Relaxed point defects in Cd4SeS3 (Pmn21)

Each is one defect in a periodic cell, named by the atoms that it adds and removes. Nearby atoms may have rearranged, and its site needn't be the most stable one. Unless it was free, the lattice is the bulk crystal's, which may come from another functional.

One interstitial Li atom (Cd48LiS36Se12, charge +1), relaxed in r2SCAN:
97
Lattice="8.4139 7.2862 -6.8428 -8.4139 7.2862 -6.8428 0 14.5725 6.8428" pbc="T T T"
Cd -0.029 13.314 -10.356
Cd -0.011 20.544 -10.399
S -2.111 12.131 -9.502
S 2.11 12.242 -9.454
Se -0.008 15.802 -9.489
Se 0 23.053 -9.543
Cd -6.366 12.109 -6.964
Cd -2.063 12.096 -6.953
Cd 6.364 12.099 -6.958
Cd 4.203 15.85 -6.951
Cd -4.207 15.875 -6.959
Cd 2.036 19.304 -7.012
Cd 0.004 8.47 -6.857
Cd -4.217 8.565 -6.938
Cd 4.205 8.589 -6.948
Cd 2.048 12.128 -6.897
Cd -2.049 19.407 -6.936
Cd -0.124 23.092 -6.932
Cd -0.019 15.736 -6.839
S -6.321 9.719 -6.089
S -2.096 9.702 -6.093
S 2.091 9.719 -6.094
S 6.321 9.711 -6.083
S -0.023 13.323 -6.056
Se -4.21 13.374 -6.088
Se 4.221 13.367 -6.057
S -2.093 17.021 -6.081
S 2.085 16.974 -6.07
S -2.145 24.299 -6.058
S 0.006 27.879 -6.06
S 0.056 20.66 -6.023
S 2.076 24.193 -6.029
Li 2.003 21.902 -5.07
Cd -6.254 17.043 -3.557
Cd 0.007 6.004 -3.529
Cd -6.26 9.739 -3.548
Cd -2.143 9.768 -3.541
Cd 2.157 9.752 -3.54
Cd 6.251 9.768 -3.534
Cd -0.004 13.282 -3.508
Cd -2.158 16.998 -3.543
Cd 2.15 17.043 -3.524
Cd 6.24 17.015 -3.547
Cd -2.137 24.31 -3.506
Cd -4.173 6.138 -3.405
Cd 4.211 6.106 -3.416
Cd -4.209 13.376 -3.445
Cd 4.206 13.392 -3.403
Cd -0.124 20.477 -3.425
Cd -4.249 20.686 -3.413
Cd 2.175 24.477 -3.435
Cd 4.301 20.624 -3.32
S -2.104 4.853 -2.663
S 2.114 4.861 -2.668
Se -0.001 8.501 -2.66
S 4.209 8.536 -2.662
S -4.198 8.558 -2.653
S -6.309 12.139 -2.682
S 2.109 12.142 -2.66
S -4.221 15.801 -2.667
S 2.103 19.458 -2.684
Se 0.053 23.035 -2.698
S 4.183 23.095 -2.675
S -2.124 12.154 -2.641
S 6.306 12.154 -2.633
Se 0.002 15.782 -2.641
S 4.195 15.823 -2.643
S -6.31 19.403 -2.626
S -2.197 19.376 -2.617
S 6.356 19.389 -2.626
S -4.198 23.102 -2.644
Cd -4.147 15.889 -0.15
Cd -2.062 12.109 -0.104
Cd 2.042 12.101 -0.117
Cd 4.171 15.856 -0.099
Cd -6.371 19.359 -0.084
Cd -2.064 19.393 -0.062
Cd 2.044 19.39 -0.114
Cd 6.35 19.405 -0.07
Cd 0.003 1.169 0.014
Cd -0.013 8.477 -0.008
Cd 0.004 15.747 0.01
S -0.004 6.048 0.751
S -2.114 9.729 0.759
S 2.089 9.716 0.752
S -0.016 13.321 0.775
Se -4.273 13.386 0.819
Se 4.203 13.362 0.778
S -2.088 16.997 0.784
S 2.081 17.01 0.77
Se -4.233 20.633 0.786
S -0.003 20.619 0.755
Se 4.19 20.663 0.763
Cd 0.024 13.287 3.323
Cd -2.144 17.032 3.335
Cd 2.165 17.045 3.32
Se 0.01 15.775 4.202
